Relaxed structures: Ca2TiRh3

Biaxial strain was applied to Ca2TiRh3 in the (11-20) plane. Positive strain is tensile. Indices refer to the conventional cell of the ordered crystal (R-3m). The atoms and the rest of the lattice relaxed, so that the only stress is the imposed one.

Ca2TiRh3 (R-3m), relaxed in r2SCAN (VASP):
{"group": "R-3m", "cell": {"a": 5.699, "c": 11.683}, "sites": [["Ca", "6c", 0, 0, 0.3734], ["Rh", "9d", 0, 0.5, 0.5], ["Ti", "3a", 0, 0, 0]]}

Ca2TiRh3 (R-3m), relaxed in PBEsol (VASP):
{"group": "R-3m", "cell": {"a": 5.61, "c": 11.722}, "sites": [["Ca", "6c", 0, 0, 0.3745], ["Rh", "9d", 0, 0.5, 0.5], ["Ti", "3a", 0, 0, 0]]}

Ca2TiRh3 (R-3m), +1.2% biaxial strain in the (11-20) plane, relaxed in r2SCAN (VASP):
{"group": "C2/m", "cell": {"a": 8.556, "b": 5.643, "c": 5.159, "beta": 116.9}, "sites": [["Ca", "4i", 0.1269, 0.5, 0.3742], ["Rh", "2c", 0, 0, 0.5], ["Rh", "4e", 0.25, 0.25, 0], ["Ti", "2a", 0, 0, 0]]}

Ca2TiRh3 (R-3m), +1.2% biaxial strain in the (11-20) plane, relaxed in PBEsol (VASP):
{"group": "C2/m", "cell": {"a": 8.561, "b": 5.557, "c": 5.137, "beta": 117.83}, "sites": [["Ca", "4i", 0.1258, 0.5, 0.3752], ["Rh", "2c", 0, 0, 0.5], ["Rh", "4e", 0.25, 0.25, 0], ["Ti", "2a", 0, 0, 0]]}

Ca2TiRh3 (R-3m), +2.4% biaxial strain in the (11-20) plane, relaxed in r2SCAN (VASP):
{"group": "C2/m", "cell": {"a": 8.658, "b": 5.59, "c": 5.22, "beta": 116.9}, "sites": [["Ca", "4i", 0.1272, 0.5, 0.375], ["Rh", "2c", 0, 0, 0.5], ["Rh", "4e", 0.25, 0.25, 0], ["Ti", "2a", 0, 0, 0]]}

Ca2TiRh3 (R-3m), +2.4% biaxial strain in the (11-20) plane, relaxed in PBEsol (VASP):
{"group": "C2/m", "cell": {"a": 8.663, "b": 5.505, "c": 5.197, "beta": 117.83}, "sites": [["Ca", "4i", 0.126, 0.5, 0.376], ["Rh", "2c", 0, 0, 0.5], ["Rh", "4e", 0.25, 0.25, 0], ["Ti", "2a", 0, 0, 0]]}

Ca2TiRh3 (R-3m), +3.6% biaxial strain in the (11-20) plane, relaxed in r2SCAN (VASP):
{"group": "C2/m", "cell": {"a": 8.759, "b": 5.538, "c": 5.282, "beta": 116.9}, "sites": [["Ca", "4i", 0.1273, 0.5, 0.3757], ["Rh", "2c", 0, 0, 0.5], ["Rh", "4e", 0.25, 0.25, 0], ["Ti", "2a", 0, 0, 0]]}

Ca2TiRh3 (R-3m), +3.6% biaxial strain in the (11-20) plane, relaxed in PBEsol (VASP):
{"group": "C2/m", "cell": {"a": 8.764, "b": 5.456, "c": 5.258, "beta": 117.83}, "sites": [["Ca", "4i", 0.1262, 0.5, 0.3768], ["Rh", "2c", 0, 0, 0.5], ["Rh", "4e", 0.25, 0.25, 0], ["Ti", "2a", 0, 0, 0]]}

Ca2TiRh3 (R-3m), +3.6% biaxial strain in the (11-20) plane, other dimensions held, relaxed in r2SCAN (VASP):
{"group": "C2/m", "cell": {"a": 8.759, "b": 5.699, "c": 5.282, "beta": 116.9}, "sites": [["Ca", "4i", 0.1281, 0.5, 0.3733], ["Rh", "2c", 0, 0, 0.5], ["Rh", "4e", 0.25, 0.25, 0], ["Ti", "2a", 0, 0, 0]]}

Ca2TiRh3 (R-3m), +3.6% biaxial strain in the (11-20) plane, other dimensions held, relaxed in PBEsol (VASP):
{"group": "C2/m", "cell": {"a": 8.764, "b": 5.611, "c": 5.258, "beta": 117.83}, "sites": [["Ca", "4i", 0.1268, 0.5, 0.3746], ["Rh", "2c", 0, 0, 0.5], ["Rh", "4e", 0.25, 0.25, 0], ["Ti", "2a", 0, 0, 0]]}
